Relaxed structures: Pm-3n W(100) on Cmcm MgTi2O5(110)

2 cells of W(100) on 1 of MgTi2O5(110), with [010] along [1-10]; the film is strained by +3.2% and −1.0% in the plane and −0.4% along its normal. The learned potential PET-MAD placed the film on the substrate, for up to three pairs of terminations. DFT then relaxed up to 6 Å on each side of the interface, with the rest of the substrate held and the rest of the film rigid, and the same atoms of each slab alone.

The interface (12 Mg, 60 O, 24 Ti and 40 W atoms), relaxed in r2SCAN+rVV10:
136
Lattice="5.1989 0 0 0 9.9689 0 0 0 46.08" pbc="T T F"
O 4.044 5.537 6.885
O 4.047 9.415 6.884
O 4.894 2.494 7.103
Mg 4.967 7.478 7.284
O 1.189 6.104 7.538
O 1.191 8.848 7.54
Ti 0.211 0.69 7.561
Ti 0.207 4.295 7.561
O 1.949 1.106 8.081
O 1.949 3.879 8.082
Ti 2.766 5.635 8.266
Ti 2.769 9.317 8.267
Mg 3.236 2.493 8.618
O 3.503 7.477 8.662
O 4.423 0.698 9.07
O 4.423 4.286 9.071
O 2.526 5.578 10.295
O 2.528 9.375 10.296
O 3.365 2.493 10.66
Mg 3.559 7.476 10.689
Ti 4.138 0.663 10.996
Ti 4.139 4.322 10.997
O 4.936 6.112 11.236
O 4.938 8.839 11.237
O 0.565 1.126 11.63
O 0.565 3.857 11.633
Ti 1.365 5.651 11.866
Ti 1.365 9.302 11.866
Mg 1.938 2.492 12.087
O 2.133 7.477 12.161
O 3 0.623 12.495
O 3 4.362 12.495
O 1.176 5.607 13.793
O 1.176 9.346 13.793
O 2.043 2.492 14.126
Mg 2.237 7.477 14.201
Ti 2.811 0.666 14.421
Ti 2.811 4.318 14.421
O 3.592 6.117 14.721
O 3.592 8.836 14.721
O 4.443 1.132 15.049
O 4.443 3.852 15.049
Ti 0.025 5.651 15.349
Ti 0.025 9.302 15.349
Mg 0.599 2.492 15.57
O 0.794 7.477 15.645
O 1.66 0.623 15.978
O 1.66 4.362 15.978
O 5.036 5.607 17.276
O 5.036 9.346 17.276
O 0.704 2.492 17.609
Mg 0.898 7.477 17.684
Ti 1.472 0.666 17.904
Ti 1.472 4.318 17.904
O 2.253 6.117 18.204
O 2.253 8.836 18.204
O 3.104 1.132 18.532
O 3.104 3.852 18.532
Ti 3.885 5.651 18.832
Ti 3.885 9.302 18.832
Mg 4.459 2.492 19.053
O 4.653 7.477 19.128
O 0.321 0.623 19.461
O 0.321 4.362 19.461
O 3.697 5.607 20.759
O 3.697 9.346 20.759
O 4.563 2.492 21.092
Mg 4.758 7.477 21.167
Ti 0.122 0.668 21.364
Ti 0.138 4.327 21.398
O 0.905 8.824 21.66
O 0.92 6.115 21.754
O 1.756 1.119 21.972
O 1.756 3.855 22.032
Ti 2.583 5.645 22.329
Ti 2.509 9.274 22.298
Mg 3.109 2.481 22.469
O 3.328 7.457 22.645
O 4.187 0.64 22.94
O 4.16 4.374 22.942
O 2.24 9.389 24.175
O 2.517 5.602 24.335
O 3.122 2.48 24.496
Mg 3.491 7.373 24.709
Ti 3.815 0.496 24.787
Ti 3.859 4.189 24.885
O 4.713 8.84 25.045
O 0.403 3.895 25.16
Mg 1.538 2.406 25.701
Ti 1.269 5.56 25.891
O 5.188 1.153 26.02
O 4.655 6.085 25.975
Ti 1.109 9.242 25.952
O 2.008 7.543 26.061
O 2.548 0.556 26.247
O 2.605 4.046 26.525
W 5.079 1.41 28.058
W 4.83 6.355 28.081
W 2.281 7.603 28.121
W 2.451 0.221 28.266
W 2.326 5.146 28.335
W 2.506 2.674 28.401
W 4.951 8.855 29.145
W 5.034 3.875 29.199
W 1.069 1.373 30.624
W 1.055 6.388 30.618
W 3.673 6.389 30.608
W 2.357 8.854 30.619
W 3.7 1.361 30.652
W 2.404 3.88 30.675
W 4.987 3.886 31.791
W 4.966 8.869 31.765
W 2.38 0.145 33.109
W 4.978 1.391 33.11
W 2.377 2.638 33.11
W 2.38 5.129 33.109
W 4.978 6.376 33.11
W 2.377 7.622 33.11
W 4.98 3.881 34.346
W 4.98 8.866 34.346
W 1.072 1.391 35.62
W 3.691 1.39 35.619
W 2.379 3.885 35.612
W 1.072 6.375 35.62
W 3.691 6.375 35.619
W 2.379 8.87 35.612
W 4.976 3.882 36.87
W 4.976 8.866 36.87
W 2.385 0.154 38.044
W 2.375 2.627 38.044
W 2.385 5.138 38.044
W 2.375 7.612 38.044
W 4.978 1.393 38.267
W 4.978 6.377 38.267
W 4.97 3.884 39.235
W 4.97 8.868 39.235

The slab of Cmcm MgTi2O5(110) alone (12 Mg, 60 O and 24 Ti atoms), relaxed in r2SCAN+rVV10:
96
Lattice="5.1989 0 0 0 9.9689 0 0 0 33.6" pbc="T T F"
O 4.044 5.537 7.052
O 4.047 9.415 7.051
O 4.894 2.494 7.27
Mg 4.967 7.478 7.451
Ti 0.211 0.69 7.728
Ti 0.207 4.295 7.728
O 1.189 6.104 7.705
O 1.191 8.848 7.708
O 1.949 1.106 8.248
O 1.949 3.879 8.249
Ti 2.766 5.635 8.433
Ti 2.769 9.317 8.434
Mg 3.236 2.493 8.785
O 3.503 7.477 8.829
O 4.423 0.698 9.237
O 4.423 4.286 9.238
O 2.526 5.578 10.462
O 2.528 9.375 10.463
O 3.365 2.493 10.828
Mg 3.559 7.476 10.856
Ti 4.138 0.663 11.164
Ti 4.139 4.322 11.165
O 4.936 6.112 11.402
O 4.938 8.839 11.404
O 0.565 1.126 11.797
O 0.565 3.857 11.8
Ti 1.365 5.651 12.033
Ti 1.365 9.302 12.033
Mg 1.938 2.492 12.254
O 2.133 7.477 12.329
O 3 0.623 12.662
O 3 4.362 12.662
O 1.176 5.607 13.96
O 1.176 9.346 13.96
O 2.043 2.492 14.293
Mg 2.237 7.477 14.368
Ti 2.811 0.666 14.588
Ti 2.811 4.318 14.588
O 3.592 6.117 14.889
O 3.592 8.836 14.889
O 4.443 1.132 15.216
O 4.443 3.852 15.216
Ti 0.025 5.651 15.516
Ti 0.025 9.302 15.516
Mg 0.599 2.492 15.737
O 0.794 7.477 15.812
O 1.66 0.623 16.145
O 1.66 4.362 16.145
O 5.036 5.607 17.443
O 5.036 9.346 17.443
O 0.704 2.492 17.776
Mg 0.898 7.477 17.851
Ti 1.472 0.666 18.071
Ti 1.472 4.318 18.071
O 2.253 6.117 18.372
O 2.253 8.836 18.372
O 3.104 1.132 18.699
O 3.104 3.852 18.699
Ti 3.885 5.651 18.999
Ti 3.885 9.302 18.999
Mg 4.459 2.492 19.22
O 4.653 7.477 19.295
O 0.321 0.623 19.628
O 0.321 4.362 19.628
O 3.697 5.607 20.926
O 3.697 9.346 20.926
O 4.563 2.492 21.259
Mg 4.758 7.477 21.334
Ti 0.11 0.676 21.589
Ti 0.111 4.308 21.589
O 0.927 6.112 21.804
O 0.926 8.842 21.805
O 1.744 1.131 22.218
O 1.744 3.853 22.218
Ti 2.547 5.648 22.423
Ti 2.548 9.306 22.424
Mg 3.126 2.492 22.747
O 3.314 7.476 22.763
O 4.167 0.607 23.139
O 4.166 4.377 23.14
O 2.27 5.681 24.36
O 2.271 9.271 24.36
O 3.19 2.49 24.773
Mg 3.447 7.475 24.802
Ti 3.924 0.65 25.172
Ti 3.925 4.332 25.171
O 4.743 6.089 25.334
O 4.744 8.861 25.329
O 0.304 1.113 25.909
O 0.305 3.866 25.905
Ti 1.28 5.675 25.865
Ti 1.28 9.274 25.864
Mg 1.724 2.49 26.15
O 1.805 7.475 26.314
O 2.651 0.545 26.546
O 2.651 4.436 26.545

The strained slab of Pm-3n W(100) alone (40 W atoms), relaxed in r2SCAN+rVV10:
40
Lattice="5.1989 0 0 0 9.9689 0 0 0 25.6" pbc="T T F"
W 4.947 1.365 7.258
W 4.947 6.349 7.258
W 2.347 0.143 7.365
W 2.347 2.586 7.365
W 2.347 5.128 7.365
W 2.347 7.57 7.365
W 4.946 3.857 8.225
W 4.946 8.841 8.225
W 1.03 1.365 9.698
W 3.663 1.365 9.698
W 2.347 3.857 9.713
W 1.03 6.349 9.698
W 3.663 6.349 9.698
W 2.347 8.841 9.713
W 4.946 3.857 10.867
W 4.946 8.842 10.867
W 2.347 0.118 12.179
W 4.946 1.365 12.179
W 2.345 2.611 12.179
W 2.347 5.103 12.179
W 4.946 6.349 12.179
W 2.345 7.596 12.179
W 4.948 3.855 13.415
W 4.948 8.839 13.415
W 1.039 1.365 14.689
W 3.659 1.364 14.688
W 2.346 3.859 14.681
W 1.039 6.349 14.689
W 3.659 6.348 14.688
W 2.346 8.843 14.681
W 4.943 3.856 15.939
W 4.943 8.84 15.939
W 2.353 0.127 17.113
W 2.343 2.601 17.113
W 2.353 5.112 17.113
W 2.343 7.585 17.113
W 4.946 1.366 17.336
W 4.946 6.351 17.336
W 4.938 3.857 18.305
W 4.938 8.842 18.305

The interface (12 Mg, 60 O, 24 Ti and 40 W atoms), relaxed in r2SCAN+rVV10:
136
Lattice="5.1989 0 0 0 9.9689 0 0 0 44.8" pbc="T T F"
O 4.044 5.537 6.615
O 4.047 9.415 6.615
O 4.894 2.494 6.833
Mg 4.967 7.478 7.014
Ti 0.211 0.69 7.292
Ti 0.207 4.295 7.292
O 1.189 6.104 7.268
O 1.191 8.848 7.271
O 1.949 1.106 7.811
O 1.949 3.879 7.812
Ti 2.766 5.635 7.996
Ti 2.769 9.317 7.997
Mg 3.236 2.493 8.348
O 3.503 7.477 8.392
O 4.423 0.698 8.8
O 4.423 4.286 8.802
O 2.526 5.578 10.025
O 2.528 9.375 10.026
O 3.365 2.493 10.391
Mg 3.559 7.476 10.419
Ti 4.138 0.663 10.727
Ti 4.139 4.322 10.728
O 4.936 6.112 10.966
O 4.938 8.839 10.968
O 0.565 1.126 11.36
O 0.565 3.857 11.363
Ti 1.365 5.651 11.597
Ti 1.365 9.302 11.597
Mg 1.938 2.492 11.817
O 2.133 7.477 11.892
O 3 0.623 12.225
O 3 4.362 12.225
O 1.176 5.607 13.523
O 1.176 9.346 13.523
O 2.043 2.492 13.856
Mg 2.237 7.477 13.931
Ti 2.811 0.666 14.152
Ti 2.811 4.318 14.152
O 3.592 6.117 14.452
O 3.592 8.836 14.452
O 4.443 1.132 14.779
O 4.443 3.852 14.779
Ti 0.025 5.651 15.079
Ti 0.025 9.302 15.079
Mg 0.599 2.492 15.3
O 0.794 7.477 15.375
O 1.66 0.623 15.708
O 1.66 4.362 15.708
O 5.036 5.607 17.006
O 5.036 9.346 17.006
O 0.704 2.492 17.339
Mg 0.898 7.477 17.414
Ti 1.472 0.666 17.635
Ti 1.472 4.318 17.635
O 2.253 6.117 17.935
O 2.253 8.836 17.935
O 3.104 1.132 18.262
O 3.104 3.852 18.262
Ti 3.885 5.651 18.563
Ti 3.885 9.302 18.563
Mg 4.459 2.492 18.783
O 4.653 7.477 18.858
O 0.321 0.623 19.191
O 0.321 4.362 19.191
O 3.697 5.607 20.489
O 3.697 9.346 20.489
O 4.563 2.492 20.822
Mg 4.758 7.477 20.897
Ti 0.145 0.659 21.11
Ti 0.128 4.326 21.104
O 0.901 6.113 21.426
O 0.918 8.838 21.431
O 1.771 1.129 21.758
O 1.745 3.851 21.761
Ti 2.526 5.646 22.059
Ti 2.543 9.303 22.067
Mg 3.131 2.493 22.269
O 3.325 7.489 22.304
O 4.15 4.377 22.65
O 4.224 0.579 22.699
O 2.377 5.686 23.965
O 2.393 9.322 24.013
O 3.267 2.443 24.324
Mg 3.369 7.486 24.274
Ti 3.974 4.411 24.547
Ti 3.933 0.529 24.584
O 0.442 3.926 25.015
O 4.695 6.198 25.214
O 4.719 8.736 25.231
O 0.348 1.125 25.406
Mg 1.721 2.57 25.532
Ti 1.257 5.602 25.789
O 2.24 7.422 26.012
Ti 1.213 9.329 25.967
O 2.856 4.363 26.099
O 2.904 0.595 26.284
W 4.262 7.338 27.002
W 4.369 2.046 27.179
W 1.771 7.207 28.124
W 2.992 4.586 28.167
W 1.61 2.175 28.394
W 0.362 4.698 28.441
W 3.016 9.719 28.37
W 0.379 9.617 28.508
W 4.341 7.15 29.527
W 4.283 2.172 29.616
W 1.714 3.41 30.821
W 4.309 4.665 30.822
W 1.752 5.919 30.758
W 1.748 8.387 30.799
W 1.716 0.928 30.861
W 4.316 9.641 30.869
W 4.315 2.178 32.127
W 4.354 7.142 32.091
W 1.748 2.167 33.329
W 0.448 4.659 33.329
W 3.048 4.659 33.329
W 1.748 7.151 33.329
W 0.448 9.644 33.329
W 3.048 9.644 33.329
W 4.347 2.167 34.63
W 4.347 7.152 34.63
W 1.747 0.928 35.786
W 1.749 3.402 35.787
W 4.35 4.66 35.785
W 1.747 5.912 35.786
W 1.749 8.387 35.787
W 4.35 9.644 35.785
W 4.348 2.167 37.266
W 4.348 7.151 37.266
W 0.454 4.658 38.1
W 3.06 4.662 38.101
W 0.454 9.643 38.1
W 3.06 9.646 38.101
W 1.747 2.17 38.217
W 1.747 7.155 38.217

The strained slab of Pm-3n W(100) alone (40 W atoms), relaxed in r2SCAN+rVV10:
40
Lattice="5.1989 0 0 0 9.9689 0 0 0 24" pbc="T T F"
W 4.295 2.099 6.493
W 4.295 7.083 6.493
W 1.697 2.099 7.503
W 1.697 7.083 7.503
W 0.395 4.591 7.661
W 3.002 4.591 7.66
W 0.395 9.575 7.661
W 3.002 9.575 7.66
W 4.296 2.098 8.857
W 4.296 7.083 8.857
W 1.697 0.858 10.075
W 1.697 3.339 10.076
W 4.296 4.591 10.134
W 1.697 5.842 10.075
W 1.697 8.323 10.076
W 4.296 9.575 10.134
W 4.297 2.098 11.412
W 4.297 7.083 11.412
W 1.697 2.098 12.609
W 0.397 4.591 12.609
W 2.996 4.591 12.609
W 1.697 7.083 12.609
W 0.397 9.575 12.609
W 2.996 9.575 12.609
W 4.296 2.099 13.91
W 4.296 7.083 13.91
W 1.696 0.859 15.067
W 1.698 3.334 15.067
W 4.298 4.591 15.065
W 1.696 5.844 15.067
W 1.698 8.318 15.067
W 4.298 9.575 15.065
W 4.297 2.098 16.547
W 4.297 7.082 16.547
W 0.403 4.59 17.38
W 3.009 4.593 17.381
W 0.403 9.574 17.38
W 3.009 9.578 17.381
W 1.696 2.101 17.497
W 1.696 7.086 17.497
